Relaxed structures from a DFT study of interstitial F in amorphous In-Ga oxide (In:Ga = 1:1)

They can include metastable forms and reference structures, such as a clean host or a free molecule. Learned potentials proposed many of the starting structures, and made any amorphous part.

A periodic cell (FGa36In36O108, charge -1), relaxed in r2SCAN:
181
Lattice="13.2056 0 0 0 13.2056 0 0 0 13.2056" pbc="T T T"
Ga 1.822 6.456 0.164
In 10.574 4.614 0.452
In 0.998 3.277 0.594
O 6.382 8.399 0.586
Ga 12.54 8.902 0.643
O 7.188 3.326 0.729
O 4.442 3.208 0.802
Ga 5.844 4.53 0.842
O 9.083 6.274 0.89
Ga 2.477 9.337 1.039
O 9.708 2.573 1.14
O 2.975 7.572 1.061
In 6.629 12.712 1.067
O 1.592 5.125 1.422
O 11.885 11.032 1.37
O 1.749 11.941 1.435
O 4.589 0.114 1.523
In 11.352 1.421 1.631
Ga 7.572 9.354 1.679
O 0.755 9.473 1.704
O 2.136 1.872 1.822
O 7.82 11.187 1.776
O 9.368 9.078 1.855
Ga 3.982 1.845 2.002
O 5.399 5.833 2.018
Ga 10.143 7.265 2.099
In 4.891 7.91 2.067
O 11.785 8.167 2.134
O 11.23 5.506 2.164
O 3.83 9.87 2.158
O 12.867 2.73 2.401
In 9.863 11.119 2.387
Ga 0.243 11.489 2.421
In 8.125 2.592 2.518
O 10.181 0.016 2.655
In 3.651 11.837 2.68
O 7.04 0.838 2.753
O 12.903 0.046 2.919
Ga 0.864 1.472 3.105
O 6.551 8.829 3.122
O 6.96 4.155 3.336
In 2.242 5.764 3.373
Ga 12.977 8.651 3.471
In 11.891 4.26 3.657
O 4.445 1.801 3.804
O 9.729 3.451 3.842
Ga 5.451 5.267 3.8
O 9.364 7.036 3.753
O 3.947 7.073 3.788
O 0.933 7.348 3.935
O 3.781 4.422 3.968
O 0.192 10.48 4.021
Ga 5.887 0.654 4.193
In 8.523 5.196 4.172
O 2.258 12.294 4.183
O 5.067 12.156 4.307
In 11.215 0.065 4.491
O 0.706 4.67 4.542
O 10.394 11.119 4.526
O 1.536 1.766 4.759
O 6.593 6.488 4.776
Ga 7.09 8.31 4.765
O 11.861 2.358 4.938
O 11.759 8.644 4.958
O 11.463 5.721 5.206
Ga 4.059 3.142 5.312
O 7.586 11.67 5.292
Ga 2.612 0.43 5.441
Ga 10.175 7.578 5.365
Ga 10.007 2.549 5.527
O 8.669 8.887 5.504
Ga 1.522 11.021 5.456
O 9.559 0.747 5.611
In 3.925 8.036 5.588
Ga 5.836 11.092 5.639
In 0.158 6.508 5.724
O 5.735 9.219 5.735
Ga 11.957 10.458 5.654
F 8.141 3.087 5.783
O 12.497 12.378 5.801
O 6.531 1.061 5.851
O 5.659 3.919 5.874
O 2.806 9.756 5.925
Ga 9.076 10.653 5.88
In 0.495 3.165 5.999
O 8.843 5.713 6.104
O 3.753 1.516 6.331
O 2.264 6.819 6.34
Ga 8.012 0.111 6.445
O 0.312 10.292 6.749
O 2.911 3.86 6.773
In 6.817 5.711 6.797
O 2.088 12.412 6.76
Ga 6.677 2.74 7.032
O 4.81 6.611 7.043
O 10.557 7.369 7.134
O 10.64 10.37 7.093
O 10.412 3.102 7.219
In 10.633 5.189 7.153
Ga 3.238 5.604 7.371
O 5.439 11.592 7.395
O 12.952 4.729 7.498
O 0.063 7.647 7.521
O 8.571 11.776 7.538
O 0.408 1.843 7.553
In 1.701 8.937 7.628
In 13.039 13.076 7.671
O 7.855 1.323 8.035
Ga 3.444 2.301 8.059
O 7.282 4.232 8.147
O 7.361 7.323 8.078
In 3.535 11.981 8.248
O 5.254 2.613 8.342
O 11.007 0.055 8.402
In 11.483 8.648 8.429
O 3.549 8.797 8.599
Ga 10.236 11.602 8.588
In 5.469 7.995 8.701
In 9.794 1.818 8.789
In 6.989 11.273 8.905
In 0.49 6.182 9.005
O 3.521 0.655 9.111
In 13.101 3.172 9.127
O 10.042 5.709 9.051
O 2.555 5.758 9.063
Ga 8.754 7.049 9.222
O 0.918 12.401 9.311
O 2.228 2.898 9.361
O 9.694 8.564 9.579
O 11.57 10.564 9.617
O 1.178 9.56 9.688
In 6.119 1.437 9.764
O 11.04 3.275 9.825
O 6.35 9.561 9.803
O 5.343 6.33 9.908
O 12.458 7.51 9.963
In 6.513 4.657 10.056
Ga 0.102 10.973 10.129
O 3.833 11.205 10.132
O 8.938 11.434 10.076
O 6.428 12.703 10.257
In 1.826 0.991 10.414
O 13.071 1.541 10.449
O 0.505 4.702 10.469
Ga 2.415 4.428 10.559
Ga 10.1 4.85 10.635
In 3.032 9.354 10.619
O 7.292 2.868 10.67
O 8.212 5.978 10.763
O 9.654 1.072 10.882
O 4.367 4.149 10.974
In 9.844 9.732 11.26
Ga 4.502 6.332 11.541
In 4.612 12.548 11.519
Ga 8.915 12.695 11.481
In 11.461 2.086 11.613
O 4.468 8.242 11.632
O 5.011 1.377 11.655
Ga 12.132 7.239 11.689
O 2.705 5.942 11.854
O 11.018 5.857 11.925
In 6.14 9.533 11.925
O 9.688 3.68 11.995
O 0.024 11.403 11.986
O 2.587 13.1 12.009
O 2.197 2.928 12.081
O 8.147 8.884 12.064
Ga 4.053 2.807 12.207
In 8.209 2.336 12.438
O 11.44 8.868 12.379
O 10.035 11.514 12.444
O 5.982 5.682 12.561
In 7.784 6.897 12.647
O 2.465 10.11 12.573
O 7.874 0.299 12.791
O 5.676 11.353 12.842
Ga 1.688 11.77 12.803
O 0.3 7.425 12.95
Ga 11.726 11.947 12.94
O 11.871 0.533 13.062
O 12.25 3.307 13.114

A periodic cell (FGa36In36O108, charge -1), relaxed in HSE06:
181
Lattice="13.2056 0 0 0 13.2056 0 0 0 13.2056" pbc="T T T"
Ga 1.849 6.451 0.176
In 10.599 4.629 0.436
In 1.01 3.303 0.607
O 6.383 8.419 0.591
Ga 12.568 8.84 0.63
O 7.21 3.375 0.73
O 4.474 3.186 0.79
Ga 5.832 4.543 0.851
O 9.116 6.308 0.857
O 3.01 7.6 1.005
Ga 2.489 9.354 1.022
In 6.636 12.724 1.038
O 9.713 2.581 1.143
O 11.868 11.056 1.395
O 1.744 11.94 1.433
O 4.598 0.109 1.535
O 1.617 5.14 1.45
In 11.342 1.42 1.636
Ga 7.563 9.37 1.694
O 0.757 9.467 1.671
O 2.137 1.892 1.833
O 7.821 11.202 1.759
O 9.355 9.091 1.892
Ga 3.985 1.84 1.994
O 5.405 5.813 2.071
Ga 10.134 7.272 2.107
In 4.889 7.896 2.076
O 11.782 8.16 2.123
O 3.844 9.889 2.127
O 11.215 5.489 2.164
O 12.851 2.72 2.398
In 9.857 11.126 2.402
Ga 0.239 11.481 2.419
In 8.134 2.607 2.507
O 10.19 0.017 2.662
O 7.047 0.859 2.723
In 3.659 11.834 2.679
O 12.911 0.038 2.925
Ga 0.856 1.471 3.097
O 6.55 8.811 3.12
O 7.018 4.159 3.358
In 2.241 5.764 3.426
Ga 12.945 8.636 3.488
In 11.89 4.259 3.648
O 4.474 1.828 3.784
Ga 5.498 5.201 3.839
O 9.384 7.015 3.768
O 3.869 7.145 3.761
O 9.736 3.448 3.856
O 0.859 7.302 3.944
O 3.791 4.449 4.016
O 0.199 10.46 4.01
Ga 5.9 0.665 4.174
In 8.558 5.187 4.216
O 2.28 12.26 4.193
O 5.09 12.165 4.284
In 11.211 0.064 4.488
O 0.697 4.619 4.545
O 10.376 11.127 4.528
O 1.501 1.734 4.766
O 6.573 6.484 4.801
Ga 7.06 8.304 4.771
O 11.848 2.325 4.926
O 11.709 8.674 4.941
O 11.474 5.667 5.224
Ga 4.067 3.129 5.322
O 7.593 11.668 5.296
Ga 2.584 0.41 5.447
Ga 10.154 7.603 5.381
Ga 1.517 10.992 5.45
Ga 10.011 2.542 5.531
O 8.643 8.881 5.513
O 9.565 0.745 5.613
In 3.899 8.011 5.593
Ga 5.845 11.092 5.613
In 0.166 6.448 5.747
O 5.702 9.226 5.704
Ga 11.935 10.461 5.659
O 6.559 1.07 5.829
F 8.161 3.115 5.819
O 5.677 3.919 5.846
O 12.473 12.373 5.8
O 2.767 9.708 5.949
Ga 9.067 10.648 5.879
In 0.419 3.119 5.985
O 8.836 5.745 6.132
O 3.741 1.493 6.305
O 2.28 6.705 6.264
Ga 8.021 0.118 6.45
O 0.289 10.295 6.742
O 2.978 3.829 6.812
In 6.813 5.738 6.822
O 2.089 12.378 6.759
Ga 6.675 2.745 7.028
O 4.808 6.629 7.06
O 10.617 7.355 7.123
O 10.617 10.361 7.095
O 10.43 3.107 7.213
In 10.626 5.191 7.162
Ga 3.255 5.582 7.368
O 5.454 11.576 7.37
O 12.966 4.719 7.502
O 0.113 7.637 7.51
O 8.557 11.776 7.543
O 0.375 1.838 7.56
In 1.675 8.987 7.667
In 13.011 13.073 7.656
O 7.89 1.345 8.033
Ga 3.447 2.294 8.053
O 7.342 7.335 8.117
O 7.205 4.251 8.165
In 3.585 12.004 8.201
O 5.268 2.526 8.315
O 10.995 0.037 8.394
In 11.482 8.628 8.442
O 3.516 8.767 8.621
Ga 10.22 11.589 8.59
In 5.445 8 8.729
In 9.832 1.81 8.777
In 6.988 11.273 8.899
O 9.972 5.68 9.045
In 0.528 6.174 8.985
O 3.453 0.644 9.064
In 13.136 3.179 9.14
O 2.572 5.744 9.056
Ga 8.719 7.043 9.275
O 0.833 12.415 9.31
O 2.237 2.887 9.379
O 9.71 8.53 9.607
O 11.553 10.543 9.61
O 1.164 9.586 9.708
In 6.175 1.467 9.779
O 11.065 3.272 9.817
O 6.327 9.583 9.8
O 5.344 6.352 9.942
O 12.476 7.484 9.936
In 6.5 4.678 10.087
Ga 0.069 10.982 10.143
O 3.801 11.229 10.088
O 8.933 11.441 10.084
O 6.37 12.715 10.184
In 1.804 0.951 10.369
O 13.088 1.573 10.474
O 0.526 4.716 10.454
Ga 2.435 4.425 10.567
Ga 10.139 4.827 10.621
In 3.028 9.392 10.614
O 7.292 2.9 10.707
O 8.18 5.993 10.799
O 9.684 1.081 10.869
O 4.391 4.141 10.964
In 9.845 9.724 11.268
In 4.601 12.556 11.47
Ga 8.964 12.71 11.483
O 4.995 1.374 11.618
In 11.479 2.097 11.621
Ga 4.5 6.385 11.564
O 4.47 8.289 11.616
Ga 12.149 7.228 11.662
O 11.043 5.845 11.898
O 2.725 5.944 11.861
In 6.144 9.553 11.927
O 9.717 3.676 11.994
O 0.018 11.429 11.994
O 2.578 13.103 11.979
O 2.214 2.987 12.113
O 8.138 8.892 12.054
Ga 4.06 2.808 12.195
O 11.466 8.855 12.364
O 10.058 11.507 12.426
In 8.226 2.361 12.457
O 5.955 5.73 12.604
O 2.462 10.134 12.56
In 7.772 6.918 12.666
O 7.882 0.319 12.761
O 5.689 11.39 12.793
Ga 1.687 11.787 12.803
O 0.307 7.383 12.939
Ga 11.73 11.95 12.966
O 11.831 0.54 13.068
O 12.272 3.322 13.112
